Relaxed structures from a DFT study of the recoil ejection of NH from the surface of AlN(10-10), with one F on each top Al and one H on each top N

They can include metastable forms, forms that only their symmetry keeps from distorting, and reference structures, such as a clean host or a free molecule. Many lattices were held, and may come from another functional. Learned potentials proposed many of the starting structures, and made any amorphous part.

A slab (48 Al, 12 F, 12 H and 48 N atoms), relaxed in r2SCAN with the first 60 atoms held:
120
Lattice="10.556 0 0 -4.6853 8.7729 0 0 0 26.1" pbc="T T F"
F 1.662 0.183 2
F 4.399 1.645 2
F 7.137 3.107 2
F -0.681 4.57 2
F 2.057 6.031 2
F 4.794 7.494 2
H 8.136 1.237 2.637
H 0.318 2.699 2.637
H 3.056 4.161 2.637
H 5.794 5.623 2.637
H -2.025 7.085 2.637
H 0.713 8.548 2.637
Al 1.38 0.71 3.552
N 8.307 0.917 3.597
Al 4.118 2.172 3.552
N 0.489 2.379 3.597
Al 6.856 3.635 3.552
N 3.227 3.841 3.597
Al -0.962 5.097 3.552
N 5.964 5.304 3.597
Al 1.775 6.559 3.552
N -1.854 6.766 3.597
Al 4.513 8.021 3.552
N 0.884 8.228 3.597
Al 6.636 0.751 4.45
N 3.015 0.944 4.467
Al -1.182 2.213 4.45
N 5.753 2.406 4.467
Al 1.556 3.675 4.45
N -2.066 3.868 4.467
Al 4.294 5.137 4.45
N 0.672 5.33 4.467
Al -3.524 6.599 4.45
N 3.41 6.792 4.467
Al -0.787 8.061 4.45
N -4.408 8.254 4.467
N 6.924 0.213 6.236
N -0.895 1.675 6.236
N 1.843 3.137 6.236
N 4.581 4.599 6.236
N -3.237 6.062 6.236
N -0.5 7.524 6.236
Al 0 0 6.25
Al 2.738 1.462 6.25
Al 5.476 2.924 6.25
Al -2.343 4.386 6.25
Al 0.395 5.848 6.25
Al 3.133 7.311 6.25
Al 5.278 0.001 7.14
Al 8.015 1.463 7.14
Al 0.197 2.925 7.14
Al 2.935 4.387 7.14
Al 5.673 5.849 7.14
Al -2.146 7.311 7.14
N 1.646 0.213 7.15
N 4.383 1.675 7.15
N 7.121 3.137 7.151
N -0.697 4.6 7.151
N 2.041 6.062 7.15
N 4.778 7.524 7.15
Al 1.369 0.732 8.94
N 8.293 0.944 8.929
Al 4.107 2.194 8.94
N 0.475 2.406 8.929
Al 6.844 3.656 8.94
N 3.213 3.868 8.929
Al -0.974 5.118 8.94
N 5.95 5.33 8.929
Al 1.764 6.58 8.94
N -1.868 6.792 8.929
Al 4.501 8.042 8.94
N 0.87 8.254 8.929
Al 6.647 0.731 9.829
N 3.015 0.944 9.843
Al -1.171 2.193 9.829
N 5.753 2.406 9.843
Al 1.567 3.655 9.829
N -2.065 3.868 9.844
Al 4.305 5.118 9.829
N 0.672 5.33 9.844
Al -3.514 6.579 9.829
N 3.41 6.792 9.844
Al -0.776 8.041 9.829
N -4.408 8.254 9.843
Al -0.011 0.018 11.629
N 6.924 0.212 11.612
Al 2.728 1.481 11.629
N -0.894 1.674 11.612
Al 5.466 2.943 11.628
N 1.844 3.136 11.612
Al -2.352 4.405 11.63
N 4.582 4.598 11.612
Al 0.386 5.867 11.629
N -3.236 6.06 11.612
Al 3.123 7.329 11.63
N -0.498 7.522 11.612
N 1.661 0.184 12.479
Al 8.027 1.442 12.524
N 4.399 1.647 12.48
Al 0.209 2.903 12.524
N 7.136 3.109 12.481
Al 2.947 4.366 12.525
N -0.681 4.571 12.481
Al 5.684 5.828 12.524
N 2.056 6.033 12.482
Al -2.134 7.29 12.523
N 4.794 7.495 12.481
Al 0.604 8.753 12.524
H 1.489 0.505 13.443
H 4.229 1.97 13.443
H 6.963 3.43 13.444
H -0.85 4.892 13.445
H 1.884 6.354 13.445
H 4.622 7.816 13.444
F 8.311 0.912 14.079
F 0.493 2.373 14.078
F 3.23 3.835 14.079
F 5.967 5.299 14.079
F -1.851 6.76 14.078
F 0.886 8.224 14.079
